Relaxed structures: AuZn with Pt on 5 of 10 Au sites and In on 1 of 10 Zn sites

The cell and atoms relaxed within their starting symmetry. The learned potential PET-MAD chose the sites of any additives.

The crystal (Au5InPt5Zn9), relaxed in r2SCAN:
20
Lattice="7.7936 0.5662 0.3162 -2.599 5.9559 0.0059 -1.3001 -0.5639 6.34" pbc="T T T"
Au -2.509 5.954 0.052
Zn 4.082 3.973 0.528
Pt 3.196 1.402 0.8
Zn -0.236 4.85 1.073
Au -1.253 2.318 1.323
Zn 2.806 6.18 1.843
Pt 1.936 3.681 2.061
Zn 1.063 1.164 2.33
Au 5.103 5.064 2.836
Zn 4.118 2.515 3.013
Pt 0.635 5.943 3.31
Zn -0.248 3.467 3.578
Au -1.218 0.862 3.786
Zn 2.837 4.721 4.339
Pt 1.896 2.271 4.581
Zn 1.069 -0.234 4.833
Au -2.524 3.195 5.075
In 4.188 1.125 5.625
Pt 0.602 4.502 5.861
Zn -0.243 2.016 6.134
